Relaxed structures from a DFT study of Cl substituting for Al at the (112)[1-10] symmetric tilt grain boundary in θ-CuAl2

They can include metastable forms and reference structures, such as a clean host or a free molecule. Learned potentials proposed many of the starting structures, and made any amorphous part.

A slab (92 Al and 46 Cu atoms), relaxed in r2SCAN with the first 26 atoms held:
138
Lattice="8.4873 4.8752 0 0 9.7504 0 0 0 36.73" pbc="T T F"
Al 4.653 9.861 16.33
Cu 5.326 12.283 16.344
Cu 1.134 2.365 16.442
Cu 1.128 7.278 16.404
Cu 5.34 7.372 16.353
Al 7.498 8.501 16.944
Al 7.402 13.268 17.236
Al 3.289 3.054 17.622
Al 3.202 7.982 17.62
Al 0.022 5.878 18.091
Al 8.321 5.877 18.073
Cu 2.542 5.522 18.235
Cu 2.274 10.495 18.33
Al 5.314 6.227 18.544
Cu 5.461 8.673 18.502
Al 5.428 11.358 18.605
Al 1.071 3.484 19.176
Al 1.094 8.432 19.334
Cu 7.394 7.242 19.864
Cu 7.496 12.094 19.878
Cu 3.29 2.313 19.969
Cu 3.291 7.186 19.957
Al 6.75 4.679 20.083
Al 3.899 9.619 20.14
Al 6.899 9.654 20.135
Al 3.986 4.658 20.159
Al 3.202 8.305 6.545
Al 3.196 3.473 6.974
Cu 3.195 6.034 7.185
Al 7.553 6.222 7.539
Al 7.318 11.093 7.536
Al 1.123 4.954 7.656
Al 5.257 4.96 7.688
Cu 1.129 7.428 7.792
Cu 5.267 7.435 7.804
Cu 1.133 2.531 7.918
Cu 5.26 12.287 7.93
Al 1.747 9.939 7.953
Al 4.64 9.941 7.974
Al 7.387 8.639 8.602
Al 7.488 13.511 8.594
Al 3.201 7.39 9.35
Al 3.2 2.394 9.469
Cu 1.091 3.784 10.002
Cu 5.31 3.79 10.024
Al 0.33 6.216 10.021
Al 6.061 6.232 10.043
Cu 1.065 8.611 10.008
Cu 5.323 8.621 10.04
Al 0.312 1.343 10.061
Al 6.082 11.103 10.079
Al 3.199 5.052 10.679
Al 3.193 9.827 10.709
Al 7.439 8.576 11.435
Al 7.436 13.45 11.434
Al 1.836 2.511 12.094
Cu 1.073 4.944 12.101
Cu 5.316 4.959 12.129
Al 1.84 7.386 12.086
Al 4.541 7.401 12.114
Cu 1.064 9.818 12.104
Cu 5.321 9.838 12.146
Al 4.557 12.281 12.121
Al 7.439 6.225 12.746
Al 7.439 11.097 12.753
Al 3.195 4.882 13.523
Al 3.19 9.725 13.518
Cu 1.067 1.267 14.179
Al 0.257 3.643 14.15
Al 6.098 3.704 14.21
Cu 1.058 6.143 14.175
Cu 5.325 6.169 14.213
Al 0.272 8.526 14.164
Al 6.085 8.585 14.227
Cu 5.314 11.036 14.23
Al 3.187 2.526 14.853
Al 3.193 7.403 14.862
Al 7.443 5.954 15.542
Al 7.451 10.952 15.56
Al 1.783 4.773 16.069
Al 1.815 9.681 16.085
Al 4.602 4.947 16.244
Al 1.137 1.101 20.704
Al 1.187 5.899 20.693
Al 5.376 7.28 21.384
Al 5.403 12.139 21.388
Al 2.467 3.545 22.143
Cu 3.276 6.014 22.131
Cu 7.504 6.035 22.056
Al 2.485 8.414 22.128
Al 8.301 8.422 22.087
Cu 3.269 10.906 22.148
Cu 7.551 10.933 22.088
Al 8.309 13.331 22.074
Al 5.395 9.605 22.715
Al 5.395 4.742 22.789
Al 1.131 1.236 23.528
Al 1.165 6.101 23.548
Al 6.732 7.261 24.149
Cu 7.527 9.713 24.14
Al 4.016 2.4 24.242
Cu 3.277 4.816 24.219
Cu 7.526 4.825 24.158
Al 4.017 7.263 24.236
Cu 3.227 9.692 24.201
Al 6.756 12.145 24.17
Al 1.173 3.588 24.897
Al 1.143 8.44 24.889
Al 5.354 9.749 25.432
Al 5.4 4.921 25.621
Al 8.27 6.105 26.228
Cu 7.537 8.458 26.195
Al 8.384 10.961 26.205
Al 2.591 6.086 26.338
Cu 3.258 8.507 26.334
Al 2.503 10.976 26.295
Cu 7.493 13.388 26.265
Cu 3.251 3.648 26.369
Al 5.322 12.151 26.922
Al 5.375 7.248 26.976
Al 1.124 8.432 27.733
Al 1.024 3.779 27.818
Al 6.443 9.816 27.797
Cu 7.402 12.043 28.296
Cu 3.311 2.374 28.546
Al 7.27 4.822 28.482
Cu 3.307 7.233 28.578
Cu 7.412 7.405 28.568
Al 3.452 9.673 28.564
Al 1.09 1.251 28.728
Al 3.408 4.791 28.663
Al 1.071 6.165 29.166
Cu 5.439 3.681 29.569
Cu 5.363 8.567 29.582
Al 5.374 6.196 29.703
Al 5.264 11.062 29.889
Al 7.579 9.551 30.192
Al 7.508 12.286 30.749

A slab (91 Al, 1 Cl and 46 Cu atoms), relaxed in r2SCAN with the first 26 atoms held:
138
Lattice="8.4873 4.8752 0 0 9.7504 0 0 0 36.73" pbc="T T F"
Al 4.653 9.861 16.33
Cu 5.326 12.283 16.344
Cu 1.134 2.365 16.442
Cu 1.128 7.278 16.404
Cu 5.34 7.372 16.353
Al 7.498 8.501 16.944
Al 7.402 13.268 17.236
Al 3.289 3.054 17.622
Al 3.202 7.982 17.62
Al 0.022 5.878 18.091
Al 8.321 5.877 18.073
Cu 2.542 5.522 18.235
Cu 2.274 10.495 18.33
Al 5.314 6.227 18.544
Cu 5.461 8.673 18.502
Al 5.428 11.358 18.605
Al 1.071 3.484 19.176
Al 1.094 8.432 19.334
Cu 7.394 7.242 19.864
Cu 7.496 12.094 19.878
Cu 3.29 2.313 19.969
Cu 3.291 7.186 19.957
Al 6.75 4.679 20.083
Al 3.899 9.619 20.14
Al 6.899 9.654 20.135
Al 3.986 4.658 20.159
Al 3.206 8.313 6.544
Al 3.202 3.481 6.978
Cu 3.2 6.04 7.179
Al 7.557 6.229 7.539
Al 7.324 11.1 7.54
Al 1.129 4.961 7.66
Al 5.261 4.968 7.691
Cu 1.134 7.434 7.791
Cu 5.271 7.441 7.805
Cu 1.138 2.537 7.919
Cu 5.265 12.293 7.932
Al 1.749 9.944 7.952
Al 4.642 9.947 7.977
Al 7.391 8.646 8.603
Al 7.493 13.518 8.594
Al 3.205 7.39 9.349
Al 3.205 2.399 9.471
Cu 1.094 3.788 10.004
Cu 5.313 3.794 10.024
Al 0.335 6.22 10.023
Al 6.066 6.236 10.045
Cu 1.07 8.614 10.008
Cu 5.327 8.624 10.04
Al 0.317 1.345 10.061
Al 6.086 11.107 10.081
Al 3.202 5.055 10.682
Al 3.197 9.83 10.708
Al 7.441 8.576 11.436
Al 7.44 13.453 11.434
Al 1.838 2.513 12.095
Cu 1.075 4.946 12.103
Cu 5.319 4.96 12.131
Al 1.844 7.388 12.087
Al 4.543 7.402 12.114
Cu 1.067 9.82 12.103
Cu 5.323 9.84 12.146
Al 4.56 12.283 12.12
Al 7.442 6.226 12.748
Al 7.441 11.099 12.753
Al 3.197 4.883 13.524
Al 3.192 9.726 13.518
Cu 1.069 1.267 14.178
Al 0.258 3.643 14.152
Al 6.1 3.704 14.21
Cu 1.059 6.144 14.175
Cu 5.326 6.171 14.213
Al 0.274 8.527 14.161
Al 6.088 8.586 14.226
Cu 5.316 11.036 14.23
Al 3.188 2.525 14.853
Al 3.193 7.404 14.862
Al 7.446 5.951 15.542
Al 7.452 10.95 15.561
Al 1.781 4.774 16.071
Al 1.816 9.681 16.084
Al 4.598 4.947 16.241
Al 1.141 1.101 20.711
Al 1.188 5.894 20.692
Al 5.377 7.282 21.385
Al 5.403 12.137 21.388
Al 2.473 3.543 22.14
Cu 3.283 6.01 22.128
Cu 7.509 6.042 22.051
Al 2.492 8.413 22.133
Al 8.306 8.429 22.089
Cu 3.276 10.903 22.146
Cu 7.55 10.937 22.095
Al 8.313 13.336 22.075
Al 5.404 9.603 22.738
Al 5.405 4.746 22.789
Al 1.143 1.232 23.545
Al 1.176 6.102 23.54
Al 4.011 2.386 24.246
Cu 3.286 4.812 24.218
Cu 7.529 4.841 24.155
Al 4.032 7.262 24.224
Al 6.757 7.27 24.171
Cu 3.26 9.696 24.208
Cu 7.546 9.714 24.151
Al 6.758 12.159 24.178
Al 1.183 3.573 24.904
Al 1.153 8.457 24.858
Al 5.378 9.773 25.481
Al 5.413 4.939 25.623
Cu 7.555 8.473 26.222
Al 8.379 10.976 26.199
Al 2.597 6.062 26.332
Al 8.294 6.114 26.269
Cu 3.253 8.501 26.322
Al 2.494 10.954 26.336
Cu 7.518 13.418 26.27
Cu 3.279 3.63 26.354
Al 5.359 7.307 26.946
Al 5.392 12.166 26.896
Al 1.136 8.338 27.661
Al 1.099 3.311 27.832
Al 6.5 9.852 27.855
Cu 7.449 12.126 28.367
Cu 3.398 2.308 28.465
Al 7.426 4.867 28.539
Cu 7.341 7.367 28.529
Cu 3.27 7.175 28.563
Al 3.255 9.649 28.639
Al 3.34 4.708 28.664
Al 0.958 5.907 28.9
Cu 5.462 3.605 29.393
Cu 5.262 8.522 29.479
Al 5.379 6.132 29.57
Al 5.133 10.991 29.911
Al 7.518 9.264 30.274
Al 7.451 11.892 30.765
Cl 8.28 12.988 32.367

A slab (92 Al and 46 Cu atoms), relaxed in r2SCAN with the first 26 atoms held:
138
Lattice="8.4873 4.8752 0 0 9.7504 0 0 0 36.73" pbc="T T F"
Al 4.653 9.861 16.33
Cu 5.326 12.283 16.344
Cu 1.134 2.365 16.442
Cu 1.128 7.278 16.404
Cu 5.34 7.372 16.353
Al 7.498 8.501 16.944
Al 7.402 13.268 17.236
Al 3.289 3.054 17.622
Al 3.202 7.982 17.62
Al 0.022 5.878 18.091
Al 8.321 5.877 18.073
Cu 2.542 5.522 18.235
Cu 2.274 10.495 18.33
Al 5.314 6.227 18.544
Cu 5.461 8.673 18.502
Al 5.428 11.358 18.605
Al 1.071 3.484 19.176
Al 1.094 8.432 19.334
Cu 7.394 7.242 19.864
Cu 7.496 12.094 19.878
Cu 3.29 2.313 19.969
Cu 3.291 7.186 19.957
Al 6.75 4.679 20.083
Al 3.899 9.619 20.14
Al 6.899 9.654 20.135
Al 3.986 4.658 20.159
Al 3.202 8.309 6.544
Al 3.196 3.477 6.976
Cu 3.195 6.038 7.183
Al 7.552 6.226 7.54
Al 7.319 11.097 7.537
Al 1.123 4.958 7.656
Al 5.257 4.964 7.688
Cu 1.129 7.431 7.792
Cu 5.267 7.439 7.804
Cu 1.133 2.534 7.918
Cu 5.26 12.29 7.931
Al 1.748 9.942 7.955
Al 4.639 9.944 7.976
Al 7.387 8.643 8.603
Al 7.488 13.514 8.594
Al 3.201 7.391 9.351
Al 3.2 2.396 9.47
Cu 1.091 3.786 10.002
Cu 5.309 3.792 10.024
Al 0.33 6.218 10.021
Al 6.061 6.234 10.043
Cu 1.065 8.612 10.009
Cu 5.323 8.623 10.041
Al 0.312 1.345 10.062
Al 6.082 11.105 10.08
Al 3.199 5.053 10.68
Al 3.193 9.829 10.71
Al 7.439 8.576 11.435
Al 7.436 13.45 11.434
Al 1.837 2.511 12.094
Cu 1.073 4.944 12.101
Cu 5.316 4.959 12.13
Al 1.84 7.386 12.087
Al 4.541 7.401 12.114
Cu 1.064 9.818 12.104
Cu 5.321 9.839 12.147
Al 4.557 12.282 12.12
Al 7.439 6.225 12.746
Al 7.439 11.097 12.753
Al 3.195 4.882 13.523
Al 3.19 9.725 13.518
Cu 1.067 1.267 14.179
Al 0.257 3.643 14.15
Al 6.098 3.704 14.21
Cu 1.058 6.143 14.175
Cu 5.325 6.17 14.213
Al 0.272 8.526 14.164
Al 6.085 8.585 14.227
Cu 5.314 11.036 14.23
Al 3.187 2.526 14.853
Al 3.193 7.403 14.862
Al 7.443 5.954 15.542
Al 7.451 10.952 15.56
Al 1.782 4.773 16.069
Al 1.815 9.681 16.085
Al 4.602 4.947 16.244
Al 1.136 1.102 20.704
Al 1.186 5.899 20.693
Al 5.375 7.28 21.384
Al 5.403 12.139 21.388
Al 2.467 3.545 22.142
Cu 3.276 6.014 22.13
Cu 7.503 6.035 22.056
Al 2.484 8.414 22.128
Al 8.3 8.422 22.087
Cu 3.269 10.907 22.148
Cu 7.551 10.934 22.088
Al 8.308 13.331 22.074
Al 5.394 9.605 22.715
Al 5.395 4.742 22.789
Al 1.131 1.236 23.528
Al 1.165 6.101 23.548
Al 6.732 7.261 24.149
Cu 7.526 9.714 24.142
Al 4.016 2.4 24.242
Cu 3.276 4.816 24.219
Cu 7.525 4.825 24.158
Al 4.017 7.263 24.236
Cu 3.226 9.693 24.201
Al 6.756 12.145 24.171
Al 1.172 3.588 24.897
Al 1.142 8.441 24.89
Al 5.353 9.748 25.433
Al 5.399 4.922 25.621
Al 8.268 6.105 26.229
Cu 7.536 8.459 26.196
Al 8.383 10.961 26.207
Al 2.59 6.086 26.338
Cu 3.257 8.507 26.334
Al 2.502 10.976 26.295
Cu 7.492 13.388 26.265
Cu 3.25 3.648 26.368
Al 5.32 12.152 26.922
Al 5.374 7.249 26.978
Al 1.122 8.433 27.734
Al 1.024 3.776 27.817
Al 6.443 9.816 27.799
Cu 7.4 12.045 28.298
Cu 3.308 2.374 28.546
Al 7.266 4.823 28.482
Cu 3.305 7.233 28.578
Cu 7.411 7.406 28.569
Al 3.45 9.673 28.564
Al 1.088 1.25 28.729
Al 3.41 4.791 28.661
Al 1.069 6.163 29.159
Cu 5.439 3.682 29.573
Cu 5.361 8.568 29.581
Al 5.372 6.197 29.707
Al 5.26 11.062 29.888
Al 7.576 9.553 30.194
Al 7.502 12.283 30.754

A slab (91 Al, 1 Cl and 46 Cu atoms), relaxed in r2SCAN with the first 26 atoms held:
138
Lattice="8.4873 4.8752 0 0 9.7504 0 0 0 36.73" pbc="T T F"
Al 4.653 9.861 16.33
Cu 5.326 12.283 16.344
Cu 1.134 2.365 16.442
Cu 1.128 7.278 16.404
Cu 5.34 7.372 16.353
Al 7.498 8.501 16.944
Al 7.402 13.268 17.236
Al 3.289 3.054 17.622
Al 3.202 7.982 17.62
Al 0.022 5.878 18.091
Al 8.321 5.877 18.073
Cu 2.542 5.522 18.235
Cu 2.274 10.495 18.33
Al 5.314 6.227 18.544
Cu 5.461 8.673 18.502
Al 5.428 11.358 18.605
Al 1.071 3.484 19.176
Al 1.094 8.432 19.334
Cu 7.394 7.242 19.864
Cu 7.496 12.094 19.878
Cu 3.29 2.313 19.969
Cu 3.291 7.186 19.957
Al 6.75 4.679 20.083
Al 3.899 9.619 20.14
Al 6.899 9.654 20.135
Al 3.986 4.658 20.159
Al 3.205 8.315 6.543
Al 3.2 3.481 6.976
Cu 3.199 6.043 7.184
Al 7.556 6.231 7.541
Al 7.323 11.102 7.539
Al 1.128 4.962 7.659
Al 5.261 4.968 7.688
Cu 1.133 7.436 7.792
Cu 5.27 7.443 7.805
Cu 1.137 2.539 7.919
Cu 5.264 12.294 7.928
Al 1.751 9.945 7.956
Al 4.642 9.95 7.975
Al 7.39 8.648 8.604
Al 7.491 13.519 8.595
Al 3.203 7.397 9.349
Al 3.204 2.4 9.469
Cu 1.093 3.789 10.004
Cu 5.312 3.796 10.023
Al 0.332 6.222 10.022
Al 6.065 6.237 10.043
Cu 1.067 8.616 10.01
Cu 5.325 8.627 10.04
Al 0.315 1.348 10.062
Al 6.083 11.109 10.079
Al 3.201 5.057 10.679
Al 3.194 9.834 10.711
Al 7.44 8.579 11.436
Al 7.437 13.454 11.435
Al 1.838 2.514 12.096
Cu 1.076 4.947 12.101
Cu 5.317 4.962 12.129
Al 1.843 7.39 12.087
Al 4.543 7.405 12.112
Cu 1.065 9.821 12.106
Cu 5.322 9.842 12.147
Al 4.558 12.285 12.119
Al 7.44 6.228 12.747
Al 7.441 11.099 12.754
Al 3.197 4.882 13.524
Al 3.191 9.729 13.519
Cu 1.066 1.269 14.182
Al 0.257 3.646 14.15
Al 6.098 3.705 14.208
Cu 1.061 6.145 14.175
Cu 5.325 6.172 14.212
Al 0.271 8.527 14.164
Al 6.088 8.587 14.227
Cu 5.315 11.037 14.23
Al 3.188 2.526 14.853
Al 3.194 7.406 14.863
Al 7.442 5.949 15.543
Al 7.453 10.951 15.558
Al 1.781 4.774 16.071
Al 1.816 9.681 16.084
Al 4.6 4.946 16.24
Al 1.141 1.103 20.706
Al 1.176 5.897 20.692
Al 5.375 7.304 21.394
Al 5.401 12.127 21.383
Cu 7.506 6.046 22.045
Al 2.459 3.538 22.121
Cu 3.27 6.023 22.115
Al 2.49 8.421 22.135
Al 8.293 8.429 22.104
Cu 7.544 10.924 22.113
Al 8.315 13.329 22.065
Cu 3.27 10.898 22.15
Al 5.394 4.74 22.734
Al 5.406 9.611 22.789
Al 1.147 1.23 23.531
Al 1.153 6.103 23.542
Cu 7.534 4.844 24.121
Al 4.028 2.398 24.213
Cu 3.239 4.817 24.174
Al 4.032 7.268 24.212
Al 6.758 7.274 24.198
Cu 3.289 9.699 24.221
Cu 7.524 9.698 24.193
Al 6.74 12.141 24.163
Al 1.13 3.571 24.893
Al 1.187 8.453 24.858
Al 5.358 4.907 25.478
Al 5.411 9.78 25.636
Al 8.368 6.115 26.201
Cu 7.561 13.346 26.171
Cu 3.243 3.629 26.276
Al 2.494 6.111 26.259
Cu 3.296 8.506 26.336
Cu 7.496 8.507 26.327
Al 2.593 10.953 26.319
Al 8.245 10.965 26.278
Al 5.391 12.188 26.918
Al 5.369 7.223 26.951
Al 1.16 3.599 27.743
Al 1.083 8.521 27.711
Al 6.579 4.936 27.847
Al 3.636 4.82 28.42
Cu 3.337 2.371 28.503
Cu 3.337 7.237 28.516
Cu 7.408 7.195 28.513
Cu 7.449 12.232 28.516
Al 7.376 9.684 28.579
Al 3.355 9.658 28.652
Al 1.062 1.199 28.817
Al 1.174 6.104 28.787
Cu 5.386 8.548 29.339
Cu 5.431 3.699 29.586
Al 5.38 11.076 29.552
Al 5.411 6.191 29.88
Al 7.733 14.151 30.2
Cl 0.216 9.188 32.078

A slab (92 Al and 46 Cu atoms), relaxed in r2SCAN with the first 26 atoms held:
138
Lattice="8.4873 4.8752 0 0 9.7504 0 0 0 36.73" pbc="T T F"
Al 4.653 9.861 16.33
Cu 5.326 12.283 16.344
Cu 1.134 2.365 16.442
Cu 1.128 7.278 16.404
Cu 5.34 7.372 16.353
Al 7.498 8.501 16.944
Al 7.402 13.268 17.236
Al 3.289 3.054 17.622
Al 3.202 7.982 17.62
Al 0.022 5.878 18.091
Al 8.321 5.877 18.073
Cu 2.542 5.522 18.235
Cu 2.274 10.495 18.33
Al 5.314 6.227 18.544
Cu 5.461 8.673 18.502
Al 5.428 11.358 18.605
Al 1.071 3.484 19.176
Al 1.094 8.432 19.334
Cu 7.394 7.242 19.864
Cu 7.496 12.094 19.878
Cu 3.29 2.313 19.969
Cu 3.291 7.186 19.957
Al 6.75 4.679 20.083
Al 3.899 9.619 20.14
Al 6.899 9.654 20.135
Al 3.986 4.658 20.159
Al 3.207 8.317 6.546
Al 3.201 3.482 6.978
Cu 3.199 6.044 7.183
Al 7.556 6.232 7.545
Al 7.323 11.104 7.537
Al 1.127 4.964 7.655
Al 5.26 4.97 7.691
Cu 1.134 7.438 7.791
Cu 5.27 7.445 7.807
Cu 1.138 2.541 7.92
Cu 5.265 12.297 7.931
Al 1.75 9.947 7.955
Al 4.642 9.953 7.975
Al 7.391 8.651 8.604
Al 7.492 13.52 8.595
Al 3.204 7.397 9.351
Al 3.206 2.401 9.47
Cu 1.095 3.791 10.003
Cu 5.314 3.797 10.025
Al 0.334 6.222 10.02
Al 6.065 6.24 10.045
Cu 1.068 8.617 10.01
Cu 5.326 8.629 10.04
Al 0.316 1.349 10.063
Al 6.085 11.111 10.08
Al 3.202 5.058 10.68
Al 3.195 9.835 10.711
Al 7.441 8.581 11.435
Al 7.439 13.453 11.437
Al 1.839 2.515 12.096
Cu 1.077 4.948 12.1
Cu 5.319 4.963 12.13
Al 1.843 7.39 12.087
Al 4.543 7.406 12.113
Cu 1.065 9.823 12.106
Cu 5.322 9.843 12.146
Al 4.559 12.285 12.12
Al 7.441 6.23 12.747
Al 7.441 11.098 12.754
Al 3.197 4.883 13.524
Al 3.191 9.728 13.519
Al 0.256 3.647 14.148
Cu 1.066 1.27 14.182
Al 6.099 3.705 14.209
Cu 1.061 6.145 14.173
Cu 5.325 6.173 14.212
Al 0.272 8.527 14.164
Al 6.087 8.588 14.226
Cu 5.315 11.038 14.231
Al 3.188 2.527 14.852
Al 3.194 7.406 14.862
Al 7.442 5.949 15.544
Al 7.453 10.948 15.558
Al 1.778 4.774 16.071
Al 1.818 9.681 16.083
Al 4.596 4.947 16.237
Al 1.141 1.103 20.707
Al 1.178 5.896 20.697
Al 5.374 7.305 21.39
Al 5.402 12.117 21.38
Cu 7.5 6.052 22.039
Al 2.462 3.537 22.131
Cu 3.274 6.019 22.126
Al 2.503 8.418 22.132
Al 8.294 8.43 22.114
Cu 3.27 10.896 22.145
Cu 7.542 10.918 22.119
Al 8.319 13.326 22.053
Al 5.388 4.735 22.727
Al 5.407 9.609 22.798
Al 1.149 1.235 23.532
Al 1.152 6.071 23.544
Cu 7.522 4.847 24.094
Al 6.712 12.129 24.147
Al 4.006 2.388 24.224
Cu 3.249 4.81 24.195
Al 4.046 7.263 24.232
Al 6.767 7.271 24.212
Cu 3.296 9.694 24.222
Cu 7.528 9.686 24.214
Al 1.175 8.444 24.767
Al 1.14 3.562 24.913
Al 5.361 4.916 25.497
Al 5.42 9.763 25.651
Cu 7.513 13.34 26.12
Al 8.366 6.098 26.205
Cu 3.248 3.619 26.308
Al 2.526 6.107 26.289
Al 2.592 10.933 26.332
Al 8.255 10.979 26.29
Cu 3.321 8.486 26.357
Cu 7.523 8.499 26.369
Al 5.418 12.165 26.931
Al 5.383 7.229 27.003
Al 1.077 8.57 27.448
Al 1.189 3.553 27.791
Al 6.593 4.912 27.858
Al 3.655 4.82 28.445
Cu 3.364 2.362 28.531
Cu 7.463 7.15 28.551
Al 3.431 9.668 28.622
Al 7.425 9.689 28.596
Cu 7.528 12.298 28.574
Cu 3.359 7.25 28.735
Al 1.202 6.092 28.771
Al 1.103 1.141 28.918
Cu 5.46 8.554 29.357
Cu 5.432 3.684 29.611
Al 5.442 11.074 29.585
Al 5.434 6.199 29.922
Al 1.428 8.427 30.095
Al 7.578 4.658 30.331
